Relaxed point defects in InAl4N5 (Cmc21)

Each is one defect in a periodic cell, named by the atoms that it adds and removes. Nearby atoms may have rearranged, and its site needn't be the most stable one. Unless it was free, the lattice is the bulk crystal's, which may come from another functional.

Al in place of one N atom (Al33In8N39, charge -1, atomic moments summing to 0.5 μB), loosely relaxed in r2SCAN:
80
Lattice="-8.021 -2.7528 5.1072 8.021 2.7528 5.1072 -8.021 8.2585 0" pbc="T T T"
N -3.316 1.84 1.916
N -4.787 4.576 1.921
N -1.869 4.73 1.868
N -9.945 7.31 1.884
N -6.06 7.293 1.878
N -3.182 7.389 1.936
Al 0.01 1.531 2.105
N -8.027 4.431 2.179
Al -3.245 3.644 2.539
In -8.003 6.636 2.51
Al -4.857 0.925 2.564
Al -6.326 3.683 2.581
In -0.024 3.907 2.597
Al -4.66 6.334 2.563
Al -11.358 6.353 2.576
Al -1.687 6.437 2.566
Al -2.08 0.703 2.704
Al -5.946 8.95 2.707
N -6.149 -1.928 4.339
N -9.847 3.631 4.448
N -1.808 6.384 4.446
N 1.816 6.383 4.444
N -4.862 0.887 4.481
N -8.043 1.25 4.519
N -12.815 3.625 4.478
N -6.2 3.629 4.453
N -3.207 3.63 4.468
N 3.182 3.641 4.474
N -11.235 6.37 4.485
N -4.775 6.363 4.478
N -3.175 9.144 4.472
N -1.944 0.785 4.558
N 1.957 0.775 4.568
N -8.006 6.655 4.691
N 0.018 9.412 4.747
In -8.03 -0.908 4.818
N -0.014 3.984 4.846
In 0.011 1.76 4.855
Al -4.764 -0.926 5.094
Al -3.338 1.849 5.143
Al -9.721 1.87 5.093
Al -6.368 1.871 5.101
Al 3.329 1.857 5.142
In -8.024 4.533 5.057
Al -14.31 4.632 5.118
Al -11.294 4.584 5.123
Al -4.742 4.578 5.115
Al -1.739 4.639 5.134
Al 1.711 4.643 5.135
Al 4.751 4.577 5.081
In 0.003 7.28 5.126
Al 3.279 7.339 5.116
Al -3.264 7.353 5.111
Al -1.691 10.146 5.12
Al -9.72 7.306 5.15
Al -6.291 7.298 5.156
N -4.7 -0.895 7.032
N -3.245 1.884 7.033
N 3.207 1.887 7.04
N -6.188 1.965 6.98
N -4.813 4.624 7.031
N -1.885 4.702 7.001
N 1.798 4.704 7.003
N -9.774 7.375 7.005
N -6.196 7.365 7.014
N -3.24 7.352 7.027
N -0.009 1.613 7.148
N -8.012 4.389 7.245
In -0.041 3.761 7.466
Al -1.719 0.897 7.586
Al 1.695 0.888 7.59
Al -4.784 0.919 7.66
Al -6.312 3.681 7.669
Al -3.286 3.674 7.67
Al -11.195 6.426 7.673
Al -4.746 6.399 7.675
Al -1.71 6.436 7.683
In -7.989 6.491 7.686
N -1.881 0.825 9.443
N -3.212 3.635 9.587

Al in place of one N atom (Al33In8N39, charge -3, atomic moments summing to 0.6 μB), loosely relaxed in r2SCAN:
80
Lattice="-8.021 -2.7528 5.1072 8.021 2.7528 5.1072 -8.021 8.2585 0" pbc="T T T"
N -9.931 7.456 1.838
N -3.284 1.906 1.901
N -4.861 4.605 1.918
N -1.882 4.597 1.904
N -3.29 7.244 1.924
N -6.138 7.474 1.915
N -0.028 1.669 2.11
N -8.028 4.3 2.098
In -8.035 6.49 2.254
Al -1.74 0.955 2.436
In 0.01 3.814 2.529
Al -4.768 0.931 2.567
Al 1.635 0.935 2.568
Al -6.346 3.664 2.585
Al -3.322 3.663 2.562
Al -4.8 6.379 2.559
Al -1.74 6.369 2.551
Al -3.456 9.017 2.666
N -1.863 0.924 4.285
N -11.305 6.374 4.318
N -6.203 -1.907 4.438
N 1.74 0.912 4.436
N -1.846 6.34 4.439
N -7.942 6.657 4.374
N -4.826 0.896 4.487
N -9.827 3.63 4.456
N -6.235 3.627 4.461
N -3.231 3.641 4.479
N 3.225 3.63 4.475
N -12.802 3.652 4.488
N 1.864 6.298 4.461
N -4.821 6.364 4.463
N -3.347 9.087 4.6
N -8.019 1.192 4.745
N -0.01 3.881 4.714
Al -9.7 7.347 4.717
In 0.007 7.206 5.036
Al -6.332 7.388 5.048
Al -1.747 10.122 4.969
In -7.978 -0.941 5.077
Al -4.733 -0.927 5.096
Al -3.268 1.83 5.101
Al 3.195 1.845 5.139
Al -9.728 1.889 5.148
Al -11.271 4.629 5.115
Al -4.774 4.585 5.105
Al -1.715 4.6 5.121
Al 1.709 4.574 5.131
Al 4.717 4.641 5.118
Al -3.303 7.296 5.139
Al 3.262 7.358 5.104
N 0.015 9.386 5.063
In -0.099 1.714 5.163
Al -6.316 1.89 5.16
Al -14.294 4.626 5.166
In -8.066 4.666 5.166
N -6.013 7.532 6.882
N -4.875 -0.908 7.019
N -6.115 1.842 7.018
N -3.191 1.922 7.028
N 3.159 1.928 7.024
N -4.788 4.611 7.012
N -1.825 4.674 7.003
N 1.834 4.685 7.006
Al -9.508 7.155 7.01
N -3.174 7.337 7.025
N -8.007 3.944 7.184
N 0.056 1.814 7.333
Al -3.333 9.169 7.539
Al -4.678 0.865 7.658
Al 1.69 0.925 7.664
Al -6.274 3.601 7.68
Al -3.268 3.697 7.656
In 0.016 3.875 7.678
Al -4.742 6.43 7.657
Al -1.692 6.418 7.689
Al -1.634 1.071 7.77
In -7.557 6.216 7.874
N -3.211 3.679 9.573
N -1.815 0.968 9.654

In in place of one N atom (Al32In9N39, charge +2), loosely relaxed in r2SCAN:
80
Lattice="-8.021 -2.7528 5.1072 8.021 2.7528 5.1072 -8.021 8.2585 0" pbc="T T T"
N -9.913 7.323 1.844
N -3.244 1.851 1.877
N -4.812 4.493 1.869
N -1.867 4.71 1.895
N -6.116 7.353 1.934
N -3.287 7.432 1.944
N -8.046 4.37 2.149
In 0.825 1.475 2.292
Al -4.715 6.194 2.446
Al -1.879 0.789 2.491
Al -3.251 3.632 2.54
In -8.021 6.498 2.476
Al -4.799 0.92 2.571
Al -6.353 3.635 2.572
Al -11.352 6.392 2.564
Al -1.738 6.445 2.575
In -0.023 3.929 2.668
Al -5.114 8.449 3.14
N -3.361 9.123 4.343
N -6.204 -1.913 4.41
N -1.8 0.878 4.359
N -6.234 3.616 4.441
N -1.864 6.396 4.444
N 1.794 6.383 4.42
N -4.855 6.48 4.379
N 1.783 0.827 4.477
N -4.824 0.879 4.487
N -12.854 3.641 4.488
N -9.872 3.611 4.464
N -3.237 3.664 4.46
N 3.141 3.667 4.47
N -11.24 6.408 4.482
N -8.043 6.62 4.635
N -8.051 1.109 4.701
N -0.031 9.4 4.742
In -8.13 -1.045 4.9
N -0.048 4.05 4.876
Al -9.697 7.376 5.033
Al -4.777 -0.925 5.091
Al -9.747 1.848 5.118
Al -6.348 1.854 5.122
Al -3.296 1.857 5.076
In -0.052 1.906 5.084
In -8.055 4.514 5.075
Al -14.346 4.625 5.143
Al -11.32 4.601 5.085
Al -4.788 4.599 5.085
Al 4.7 4.595 5.058
In -0.019 7.246 5.094
Al -3.293 7.341 5.123
Al 3.259 7.324 5.06
Al -1.76 10.09 5.078
Al 3.212 1.927 5.152
Al -1.775 4.664 5.166
Al 1.685 4.668 5.16
Al -6.417 7.317 5.17
N -9.711 7.477 6.902
N -3.242 1.872 6.985
N 3.188 1.881 7.03
N -6.189 1.977 6.98
N -4.837 4.666 6.996
N -1.889 4.693 7.033
N 1.806 4.658 7.031
N -6.22 7.412 7.004
N -3.252 7.379 7.022
N -4.801 -0.955 7.065
N -0.016 1.662 7.249
N -8.059 4.391 7.253
Al -11.082 6.528 7.51
Al -1.729 0.944 7.603
Al 1.681 0.913 7.65
Al -6.329 3.699 7.649
Al -3.313 3.677 7.641
In -0.047 3.81 7.611
Al -4.796 0.935 7.658
Al -4.771 6.428 7.67
Al -1.738 6.427 7.69
In -7.986 6.489 7.687
N -1.942 0.787 9.457
N -3.227 3.631 9.559

In in place of one N atom (Al32In9N39, charge +4), loosely relaxed in r2SCAN:
80
Lattice="-8.021 -2.7528 5.1072 8.021 2.7528 5.1072 -8.021 8.2585 0" pbc="T T T"
N -4.848 4.513 1.849
N -3.274 1.867 1.893
N -1.899 4.688 1.872
N -9.863 7.392 1.869
N -6.167 7.445 1.955
N -3.308 7.428 1.952
N -8.054 4.36 2.135
In 1.059 1.286 2.233
Al -4.755 6.215 2.388
Al -3.302 3.643 2.538
In -0.063 3.92 2.507
In -8.034 6.452 2.52
Al -1.967 0.81 2.59
Al -4.835 0.932 2.562
Al -6.367 3.631 2.55
Al -11.323 6.409 2.568
Al -1.75 6.437 2.57
Al -4.975 8.348 3.334
N -1.81 0.887 4.416
N -9.889 3.627 4.444
N -6.233 3.63 4.427
N -3.256 3.667 4.447
N -1.844 6.367 4.436
N 1.775 6.356 4.401
N -4.858 6.541 4.355
N -3.346 9.119 4.367
N -6.237 -1.883 4.5
N -4.833 0.894 4.477
N 1.788 0.855 4.479
N -12.868 3.644 4.497
N 3.171 3.661 4.468
N -11.243 6.419 4.488
N -8.062 1.194 4.696
N -0.04 3.886 4.665
N -8.047 6.626 4.666
N -0.032 9.399 4.743
In -8.111 -0.91 4.78
Al 3.235 7.311 5.037
Al -4.754 -0.897 5.102
Al -9.79 1.88 5.091
Al -6.332 1.878 5.104
Al -3.31 1.872 5.095
In -8.064 4.502 5.069
Al -14.36 4.609 5.132
Al -11.33 4.61 5.077
Al -4.791 4.612 5.073
Al -1.753 4.616 5.101
Al 1.669 4.627 5.093
Al 4.699 4.616 5.077
Al -3.247 7.322 5.147
In -0.016 7.252 5.082
Al -9.702 7.373 5.067
Al -1.742 10.104 5.094
In -0.051 1.818 5.167
Al 3.223 1.943 5.181
Al -6.434 7.33 5.206
N -9.705 7.483 6.937
N -6.214 1.899 6.984
N -3.234 1.876 7.003
N -4.846 4.657 6.986
N -1.869 4.686 6.971
N 1.77 4.654 6.973
N -6.224 7.422 7.036
N -3.245 7.388 7.028
N -4.766 -0.938 7.08
N 3.196 1.882 7.058
N -8.068 4.364 7.239
N -0.008 1.676 7.33
Al -11.089 6.531 7.494
Al -1.734 0.943 7.644
Al -6.339 3.677 7.638
Al -3.304 3.686 7.622
In -0.056 3.849 7.607
Al -4.758 0.932 7.669
Al 1.7 0.912 7.694
Al -4.771 6.426 7.675
Al -1.741 6.421 7.672
In -7.989 6.463 7.686
N -1.888 0.832 9.534
N -3.237 3.64 9.54

In in place of one N atom (Al32In9N39, charge +6), loosely relaxed in r2SCAN:
80
Lattice="-8.021 -2.7528 5.1072 8.021 2.7528 5.1072 -8.021 8.2585 0" pbc="T T T"
N -4.816 4.574 1.897
N -1.809 4.593 1.852
N -3.222 7.299 1.888
N -9.783 7.391 1.888
N -6.22 7.374 1.877
N -3.183 1.858 1.992
N -7.99 4.353 2.095
N -0.016 1.619 2.165
Al -11.168 6.303 2.435
Al -4.733 0.967 2.488
In 0.006 3.733 2.547
Al -1.711 6.319 2.52
In -8.031 6.409 2.55
Al -4.765 6.364 2.532
Al -1.702 0.868 2.598
Al -6.311 3.644 2.582
Al -3.265 3.675 2.557
Al 1.419 0.672 2.714
Al -3.017 8.876 2.751
Al -4.728 -1.014 4.203
N 1.914 6.201 4.317
N -6.25 -1.956 4.399
N -9.861 3.531 4.402
N -11.189 6.306 4.36
N -1.796 6.34 4.393
N -4.819 6.365 4.442
N -1.836 0.838 4.468
N 1.831 0.848 4.487
N -6.221 3.584 4.468
N -3.209 3.669 4.466
N -4.785 0.841 4.568
N 3.242 3.647 4.623
N -3.204 9.1 4.561
N 0.004 9.343 4.614
N -8.017 1.086 4.732
N -0.008 3.848 4.694
N -8.057 6.646 4.77
In -8.078 4.477 5.022
In 0.017 7.231 5.023
In -7.993 -1.019 5.113
Al -9.734 1.796 5.089
In -0.041 1.76 5.096
Al -6.355 1.855 5.113
Al -3.212 1.924 5.058
Al -11.299 4.537 5.062
Al -14.341 4.564 5.081
Al -4.761 4.584 5.075
Al -1.679 4.607 5.077
Al -3.268 7.242 5.115
Al -9.796 7.339 5.068
Al -6.298 7.297 5.122
Al 3.267 7.326 5.103
Al -1.647 10.081 5.131
Al 3.288 1.821 5.151
Al 1.611 4.534 5.236
Al 4.873 4.528 5.245
In -4.547 0.214 6.816
N -1.711 4.668 6.946
N -6.116 1.855 7.042
N -4.81 4.602 7.012
N -3.196 7.289 6.994
N -6.201 7.365 6.977
N -10.164 7.477 6.976
N -3.255 1.951 7.067
N 1.792 4.628 7.071
N -0.057 1.56 7.24
N 3.221 1.834 7.198
N -8.094 4.39 7.19
Al -6.417 3.782 7.542
Al -3.163 3.824 7.544
Al 1.602 0.816 7.607
Al -1.668 6.383 7.64
In -8.026 6.503 7.557
Al -1.755 0.952 7.736
In -0.002 3.685 7.688
Al -4.746 6.405 7.664
Al -4.767 2.24 8.443
N -3.284 3.515 9.484
N -1.781 0.812 9.589
N -4.825 6.348 9.572

In in place of one N atom (Al32In9N39, charge -2), loosely relaxed in r2SCAN:
80
Lattice="-8.021 -2.7528 5.1072 8.021 2.7528 5.1072 -8.021 8.2585 0" pbc="T T T"
N -3.405 1.839 1.909
N -4.789 4.568 1.926
N -1.88 4.739 1.872
N -10.003 7.29 1.881
N -6.01 7.297 1.88
N -3.167 7.386 1.938
In 0.01 1.52 2.101
N -8.032 4.466 2.196
Al -3.246 3.623 2.539
In -8.007 6.731 2.505
Al -4.891 0.921 2.568
Al -6.338 3.69 2.585
In -0.009 3.963 2.625
Al -11.381 6.343 2.582
Al -4.643 6.327 2.569
Al -1.689 6.439 2.571
Al -2.109 0.732 2.68
Al 2.131 0.745 2.677
N -6.127 -1.945 4.314
N -4.891 0.882 4.482
N -8.053 1.251 4.508
N -12.813 3.615 4.479
N -9.847 3.625 4.453
N -6.205 3.628 4.455
N -3.213 3.623 4.471
N 3.174 3.639 4.472
N -11.238 6.346 4.486
N -4.763 6.347 4.481
N -1.804 6.383 4.453
N 1.814 6.382 4.45
N -3.156 9.137 4.472
N -2 0.756 4.58
N 1.993 0.757 4.573
In -8.025 -0.922 4.737
N -8.001 6.655 4.691
In -0.004 1.732 4.842
N 0.026 9.415 4.76
N -0.023 3.99 4.865
Al -4.756 -0.929 5.1
Al -3.358 1.836 5.147
Al -9.721 1.863 5.101
Al -6.382 1.866 5.104
Al 3.339 1.851 5.142
In -8.028 4.542 5.052
Al -14.298 4.637 5.134
Al -11.295 4.575 5.13
Al -4.744 4.57 5.117
Al -1.747 4.636 5.139
Al 1.705 4.637 5.144
Al 4.744 4.569 5.089
Al -9.727 7.296 5.144
Al -6.279 7.295 5.142
In 0.003 7.288 5.148
Al 3.277 7.335 5.125
Al -3.265 7.354 5.114
Al -1.692 10.154 5.137
N -4.591 -0.883 7.023
N -3.249 1.896 7.034
N 3.189 1.886 7.036
N -6.166 1.989 6.974
N -4.81 4.63 7.033
N -1.901 4.713 7.005
N 1.768 4.71 7.008
N -6.194 7.348 7.004
N -3.246 7.34 7.028
N -9.731 7.356 7
N -0.014 1.607 7.154
N -8.007 4.372 7.248
In -0.06 3.77 7.45
Al -1.734 0.881 7.566
Al 1.7 0.873 7.572
Al -4.781 0.908 7.658
Al -6.299 3.688 7.672
Al -3.291 3.675 7.677
Al -11.151 6.421 7.678
Al -4.745 6.397 7.678
Al -1.707 6.448 7.69
In -7.972 6.475 7.702
N -1.902 0.814 9.418
N -3.215 3.633 9.593

In in place of one N atom (Al32In9N39, charge -4), loosely relaxed in r2SCAN:
80
Lattice="-8.021 -2.7528 5.1072 8.021 2.7528 5.1072 -8.021 8.2585 0" pbc="T T T"
N -3.311 1.9 1.896
N -4.889 4.604 1.92
N -1.961 4.557 1.897
N -3.297 7.228 1.93
N -9.967 7.473 1.886
N -6.108 7.504 1.925
N -8.034 4.3 2.045
N -0.038 1.709 2.118
In -8.027 6.49 2.233
Al -1.75 0.987 2.432
In 0.015 3.919 2.494
Al -1.76 6.325 2.542
Al -4.778 0.924 2.573
Al 1.619 0.956 2.57
Al -3.368 3.645 2.571
Al -6.373 3.668 2.581
Al -4.808 6.372 2.562
Al -3.489 8.986 2.671
N -1.876 0.95 4.275
N -11.323 6.371 4.31
N -7.94 6.667 4.334
N -6.199 -1.895 4.437
N 1.738 0.919 4.434
N -9.823 3.634 4.44
N -1.843 6.343 4.434
N -4.831 0.902 4.489
N -6.252 3.647 4.455
N -3.239 3.642 4.484
N 3.236 3.61 4.48
N -12.786 3.657 4.505
N 1.911 6.247 4.48
N -4.824 6.372 4.465
Al -9.707 7.359 4.621
N -3.343 9.091 4.605
N -0.01 3.882 4.702
N -8.018 1.189 4.761
In 0.045 7.245 4.965
Al -6.344 7.393 5.049
Al -1.749 10.135 5.016
In -7.978 -0.944 5.093
Al -4.734 -0.918 5.1
Al -3.276 1.836 5.105
Al 3.191 1.838 5.146
Al -11.26 4.628 5.118
Al -4.783 4.588 5.102
Al -1.709 4.605 5.115
Al 1.712 4.551 5.138
Al 4.707 4.648 5.115
Al -3.299 7.292 5.141
Al 3.269 7.351 5.106
N 0 9.478 5.133
In -0.103 1.727 5.151
Al -9.728 1.901 5.161
Al -6.32 1.919 5.178
Al -14.285 4.643 5.181
In -8.099 4.695 5.241
N -5.993 7.551 6.876
N -4.873 -0.908 7.024
N -6.045 1.846 7.018
N -3.159 1.912 7.03
N 3.138 1.929 7.026
N -4.758 4.604 6.996
N -1.822 4.674 6.997
N 1.828 4.68 7.016
In -9.47 7.087 6.985
N -3.17 7.336 7.023
N -8.035 3.644 7.103
N 0.052 1.823 7.332
Al -3.364 9.161 7.537
Al -3.261 3.693 7.65
Al -4.654 0.861 7.667
Al 1.676 0.922 7.663
Al -6.284 3.632 7.698
In 0.011 3.884 7.696
Al -4.742 6.419 7.662
Al -1.683 6.423 7.676
Al -1.617 1.078 7.775
In -7.396 6.109 7.951
N -3.199 3.68 9.562
N -1.826 0.967 9.651

In in place of one N atom (Al32In9N39, charge +3, atomic moments summing to 0.6 μB), loosely relaxed in r2SCAN:
80
Lattice="-8.021 -2.7528 5.1072 8.021 2.7528 5.1072 -8.021 8.2585 0" pbc="T T T"
N -3.254 1.859 1.885
N -4.829 4.504 1.858
N -1.873 4.695 1.885
N -9.893 7.354 1.856
N -3.292 7.425 1.944
N -6.14 7.414 1.951
N -8.049 4.367 2.14
In 0.965 1.347 2.254
Al -4.734 6.208 2.4
Al -1.908 0.803 2.533
Al -3.272 3.639 2.538
In -8.028 6.476 2.497
Al -4.814 0.928 2.566
Al -6.36 3.634 2.56
In -0.033 3.898 2.583
Al -11.34 6.401 2.567
Al -1.739 6.437 2.573
Al -5.029 8.372 3.281
N -1.805 0.885 4.384
N -6.234 3.628 4.432
N -1.852 6.382 4.442
N 1.783 6.37 4.411
N -4.859 6.531 4.358
N -3.363 9.118 4.353
N -6.219 -1.894 4.454
N 1.781 0.844 4.487
N -4.828 0.89 4.481
N -12.862 3.643 4.496
N -9.879 3.619 4.453
N -3.248 3.669 4.451
N 3.154 3.666 4.468
N -11.243 6.413 4.485
N -8.055 1.15 4.697
N -8.048 6.625 4.652
N -0.032 9.402 4.743
In -8.126 -0.976 4.848
N -0.045 3.961 4.769
Al 3.247 7.316 5.046
Al -9.703 7.376 5.049
Al -4.765 -0.908 5.097
Al -9.766 1.864 5.106
Al -6.339 1.869 5.112
Al -3.303 1.867 5.084
In -0.055 1.855 5.13
In -8.061 4.509 5.073
Al -14.353 4.622 5.139
Al -11.323 4.605 5.08
Al -4.791 4.61 5.076
Al -1.762 4.639 5.132
Al 1.675 4.647 5.125
Al 4.697 4.607 5.067
Al -3.265 7.332 5.14
In -0.016 7.253 5.086
Al -1.754 10.098 5.086
Al 3.214 1.94 5.17
Al -6.435 7.327 5.197
N -9.715 7.479 6.919
N -6.201 1.943 6.981
N -3.238 1.876 6.992
N 3.19 1.883 7.046
N -4.841 4.665 6.989
N -1.875 4.689 7
N 1.787 4.657 7.001
N -6.226 7.416 7.026
N -3.25 7.383 7.027
N -4.786 -0.945 7.072
N -8.063 4.381 7.246
N -0.015 1.665 7.294
Al -11.099 6.53 7.49
Al -1.735 0.942 7.624
Al -6.335 3.688 7.643
Al -3.306 3.683 7.629
In -0.049 3.824 7.611
Al -4.777 0.935 7.661
Al 1.689 0.914 7.675
Al -4.773 6.427 7.675
Al -1.738 6.423 7.68
In -7.995 6.478 7.687
N -1.921 0.808 9.494
N -3.232 3.637 9.548

In in place of one N atom (Al32In9N39, charge +1, atomic moments summing to 1.9 μB), loosely relaxed in r2SCAN:
80
Lattice="-8.021 -2.7528 5.1072 8.021 2.7528 5.1072 -8.021 8.2585 0" pbc="T T T"
N -3.351 1.849 1.917
N -4.806 4.587 1.914
N -1.877 4.712 1.875
N -9.908 7.331 1.897
N -6.119 7.334 1.896
N -3.212 7.391 1.926
In 0.014 1.582 2.044
N -8.033 4.394 2.164
Al -3.277 3.648 2.547
In -8.012 6.536 2.523
Al -4.878 0.919 2.564
Al -6.328 3.677 2.576
In -0.012 4.094 2.628
Al -11.336 6.349 2.569
Al -4.691 6.341 2.556
Al -1.724 6.449 2.562
Al -2.157 0.703 2.712
Al -5.84 8.961 2.714
N -6.146 -1.933 4.377
N -9.849 3.62 4.449
N -6.203 3.618 4.448
N -1.813 6.367 4.439
N 1.811 6.365 4.438
N -1.897 0.808 4.548
N 1.896 0.808 4.546
N -4.846 0.88 4.478
N -12.824 3.626 4.478
N -3.217 3.629 4.466
N 3.187 3.635 4.473
N -11.224 6.377 4.477
N -4.789 6.376 4.468
N -3.188 9.14 4.474
In -8.023 -0.919 4.583
N -8.04 1.223 4.578
N -8.005 6.641 4.687
N 0.013 9.403 4.747
N -0.019 3.928 4.798
In 0 1.757 5.017
Al -4.738 -0.924 5.098
Al -9.738 1.865 5.097
Al -6.346 1.867 5.101
Al -3.33 1.856 5.143
Al 3.321 1.859 5.141
In -8.027 4.515 5.069
Al -14.315 4.61 5.122
Al -11.297 4.584 5.11
Al -4.752 4.585 5.107
Al -1.756 4.627 5.129
Al 1.718 4.628 5.128
Al 4.736 4.583 5.09
Al -9.707 7.302 5.142
Al -6.301 7.299 5.145
Al -3.267 7.342 5.107
In -0.001 7.268 5.11
Al 3.269 7.337 5.107
Al -1.695 10.123 5.124
N -4.654 -0.885 7.029
N -3.234 1.882 7.032
N 3.217 1.878 7.039
N -6.167 1.957 6.981
N -4.804 4.63 7.022
N -1.885 4.696 6.993
N 1.782 4.694 6.992
N -9.748 7.376 7.001
N -6.195 7.367 7.005
N -3.232 7.353 7.021
N -0.002 1.629 7.257
N -8.018 4.351 7.253
In -0.051 3.833 7.497
Al -1.746 0.877 7.602
Al 1.738 0.865 7.607
Al -4.76 0.917 7.667
Al -6.287 3.697 7.666
Al -3.288 3.673 7.671
Al -11.161 6.423 7.67
Al -4.741 6.402 7.67
Al -1.719 6.43 7.683
In -7.975 6.466 7.687
N -1.877 0.821 9.481
N -3.215 3.631 9.587

In in place of one N atom (Al32In9N39, charge +5, atomic moments summing to 0.7 μB), loosely relaxed in r2SCAN:
80
Lattice="-8.021 -2.7528 5.1072 8.021 2.7528 5.1072 -8.021 8.2585 0" pbc="T T T"
N -4.815 4.577 1.894
N -1.821 4.606 1.856
N -3.218 7.313 1.887
N -9.791 7.396 1.882
N -6.203 7.386 1.876
N -3.18 1.859 1.989
N -7.995 4.353 2.094
N -0.009 1.618 2.175
Al -11.169 6.311 2.446
Al -4.738 0.974 2.502
In -0.006 3.745 2.545
Al -1.711 6.338 2.524
In -8.017 6.428 2.522
Al -4.758 6.372 2.528
Al -1.701 0.865 2.606
Al -6.317 3.652 2.58
Al -3.267 3.671 2.563
Al 1.486 0.715 2.697
Al -3.044 8.932 2.704
Al -4.73 -1.009 4.229
N 1.917 6.198 4.316
N -6.253 -1.964 4.389
N -9.856 3.535 4.403
N -11.183 6.313 4.374
N -1.794 6.332 4.397
N -4.811 6.369 4.44
N -1.841 0.83 4.477
N 1.831 0.847 4.499
N -4.807 0.851 4.546
N -6.223 3.599 4.463
N -3.211 3.65 4.478
N -3.202 9.107 4.54
N 3.232 3.651 4.637
N 0.017 9.335 4.648
N -8.02 1.089 4.741
N -0.007 3.847 4.694
N -8.038 6.643 4.712
In -8.078 4.502 5.018
In 0.021 7.221 5.027
In -7.996 -1.025 5.114
Al -9.737 1.801 5.093
In -0.04 1.751 5.093
Al -6.359 1.872 5.11
Al -3.238 1.89 5.081
Al -11.297 4.538 5.064
Al -14.333 4.562 5.089
Al -4.758 4.587 5.072
Al -1.681 4.598 5.08
Al -9.761 7.33 5.084
Al -6.304 7.298 5.112
Al -3.262 7.256 5.101
Al 3.269 7.321 5.096
Al -1.648 10.076 5.127
Al 3.29 1.82 5.155
Al 1.613 4.536 5.243
Al 4.868 4.526 5.241
In -4.694 0.146 6.852
N -6.146 1.894 7.037
N -4.808 4.599 7.008
N -1.72 4.661 6.951
N -3.195 7.297 6.989
N -9.998 7.426 6.989
N -6.208 7.359 6.973
N -3.283 1.9 7.076
N 1.786 4.636 7.074
N -0.056 1.577 7.24
N 3.223 1.837 7.201
N -8.092 4.398 7.19
Al -6.422 3.775 7.537
Al -3.169 3.802 7.545
Al 1.602 0.816 7.603
Al -1.669 6.385 7.638
In -8.035 6.508 7.588
Al -1.749 0.915 7.722
In -0.003 3.685 7.692
Al -4.747 6.405 7.655
Al -4.778 2.207 8.425
N -3.275 3.516 9.485
N -1.783 0.81 9.584
N -4.819 6.346 9.566

In in place of one N atom (Al32In9N39, charge -1, atomic moments summing to 0.6 μB), loosely relaxed in r2SCAN:
80
Lattice="-8.021 -2.7528 5.1072 8.021 2.7528 5.1072 -8.021 8.2585 0" pbc="T T T"
N -3.333 1.834 1.917
N -4.786 4.565 1.921
N -1.883 4.744 1.868
N -9.966 7.293 1.884
N -6.043 7.278 1.88
N -3.187 7.396 1.936
In 0.01 1.541 2.077
N -8.03 4.436 2.184
Al -3.245 3.636 2.541
In -8.005 6.648 2.51
Al -4.869 0.923 2.568
Al -6.329 3.685 2.584
In -0.022 3.997 2.635
Al -11.37 6.339 2.578
Al -4.65 6.319 2.563
Al -1.701 6.451 2.567
Al -2.121 0.677 2.714
Al -5.891 8.924 2.719
N -6.134 -1.941 4.326
N -1.811 6.384 4.447
N 1.817 6.383 4.444
N -4.87 0.883 4.483
N -8.046 1.263 4.506
N -12.815 3.62 4.478
N -9.851 3.632 4.451
N -6.199 3.63 4.454
N -3.208 3.627 4.469
N 3.178 3.639 4.476
N -11.236 6.364 4.486
N -4.771 6.357 4.477
N -3.17 9.141 4.471
N -1.958 0.777 4.568
N 1.968 0.766 4.578
In -8.03 -0.907 4.696
N -8.004 6.648 4.693
N 0.019 9.409 4.752
In 0.008 1.761 4.876
N -0.018 3.997 4.87
Al -4.762 -0.93 5.095
Al -3.346 1.846 5.145
Al -9.722 1.87 5.094
Al -6.372 1.871 5.1
Al 3.335 1.856 5.143
In -8.026 4.529 5.058
Al -14.308 4.628 5.122
Al -11.298 4.582 5.124
Al -4.742 4.576 5.116
Al -1.75 4.643 5.142
Al 1.716 4.646 5.141
Al 4.75 4.573 5.082
Al -9.72 7.298 5.146
In 0.003 7.278 5.131
Al 3.279 7.338 5.118
Al -3.267 7.353 5.112
Al -1.691 10.145 5.125
Al -6.289 7.289 5.154
N -4.678 -0.897 7.034
N -3.25 1.888 7.031
N 3.205 1.887 7.038
N -6.175 1.979 6.977
N -4.809 4.629 7.029
N -1.899 4.707 7.005
N 1.799 4.709 7.004
N -3.243 7.345 7.026
N -9.759 7.369 6.999
N -6.197 7.353 7.011
N -0.01 1.616 7.175
N -8.012 4.372 7.249
In -0.047 3.793 7.449
Al -1.736 0.887 7.574
Al 1.708 0.875 7.579
Al -4.784 0.916 7.662
Al -6.299 3.692 7.669
Al -3.291 3.673 7.675
Al -11.177 6.428 7.675
Al -4.745 6.397 7.677
Al -1.712 6.44 7.689
In -7.985 6.477 7.694
N -1.897 0.814 9.428
N -3.212 3.631 9.591
